Relaxed structures: Fm-3m Co2MnGa(110) on Fm-3m Fe3Al(110)

1 cell of Co2MnGa(110) on 1 of Fe3Al(110), with [1-10] along [1-10]; the film is strained by +1.7% and +1.7% in the plane and −1.8% along its normal. The learned potential PET-MAD placed the film on the substrate, for up to three pairs of terminations. DFT then relaxed up to 6 Å on each side of the interface, with the rest of the substrate held and the rest of the film rigid, and the same atoms of each slab alone.

The interface (6 Al, 12 Co, 18 Fe, 6 Ga and 6 Mn atoms), relaxed in r2SCAN+rVV10:
48
Lattice="4.0691 0 0 0 5.7546 0 0 0 35.84" pbc="T T F"
Al 2.035 0 6.949
Fe 0 1.439 6.949
Fe 2.035 2.877 6.949
Fe 0 4.316 6.949
Fe 0 0 8.983
Fe 2.035 1.439 8.983
Al 0 2.877 8.983
Fe 2.035 4.316 8.983
Al 2.035 0 11.018
Fe 0 1.439 11.018
Fe 2.035 2.877 11.018
Fe 0 4.316 11.018
Fe 2.035 1.447 13.046
Fe 2.035 4.307 13.046
Fe 0 0 13.067
Al 0 2.877 13.067
Al 2.036 0 15.056
Fe 0.001 1.442 15.13
Fe 2.035 2.877 15.083
Fe 0.001 4.313 15.13
Fe 2.039 1.421 17.118
Fe 2.039 4.333 17.118
Fe 0.004 0 17.172
Al 0.004 2.877 17.229
Ga 2.042 0 19.231
Co 0.007 1.424 19.151
Mn 2.041 2.877 19.228
Co 0.007 4.33 19.151
Mn 0.007 0 21.191
Co 2.041 1.437 21.195
Ga 0.006 2.877 21.171
Co 2.041 4.317 21.195
Ga 2.041 0 23.178
Co 0.006 1.448 23.17
Mn 2.041 2.877 23.174
Co 0.006 4.306 23.17
Mn 0.006 0 25.152
Co 2.041 1.438 25.152
Ga 0.006 2.877 25.152
Co 2.041 4.316 25.152
Ga 2.041 0 27.116
Co 0.006 1.438 27.116
Mn 2.041 2.877 27.116
Co 0.006 4.316 27.116
Mn 0.006 0 29.081
Co 2.041 1.438 29.081
Ga 0.006 2.877 29.081
Co 2.041 4.316 29.081

The strained slab of Fm-3m Co2MnGa(110) alone (12 Co, 6 Ga and 6 Mn atoms), relaxed in r2SCAN+rVV10:
24
Lattice="4.0691 0 0 0 5.7546 0 0 0 23.04" pbc="T T F"
Co 0.004 1.398 6.501
Co 0.004 4.352 6.5
Mn 2.038 2.876 6.608
Ga 2.038 5.753 6.595
Ga 0.004 2.876 8.522
Mn 0.004 5.753 8.529
Co 2.038 1.44 8.557
Co 2.038 4.311 8.557
Co 0.004 1.45 10.528
Mn 2.038 2.876 10.534
Co 0.004 4.301 10.528
Ga 2.038 5.753 10.528
Co 2.038 1.437 12.502
Ga 0.004 2.876 12.502
Co 2.038 4.314 12.502
Mn 0.004 5.753 12.502
Co 0.004 1.437 14.466
Mn 2.038 2.876 14.466
Co 0.004 4.314 14.466
Ga 2.038 5.753 14.466
Co 2.038 1.437 16.431
Ga 0.004 2.876 16.431
Co 2.038 4.314 16.431
Mn 0.004 5.753 16.431
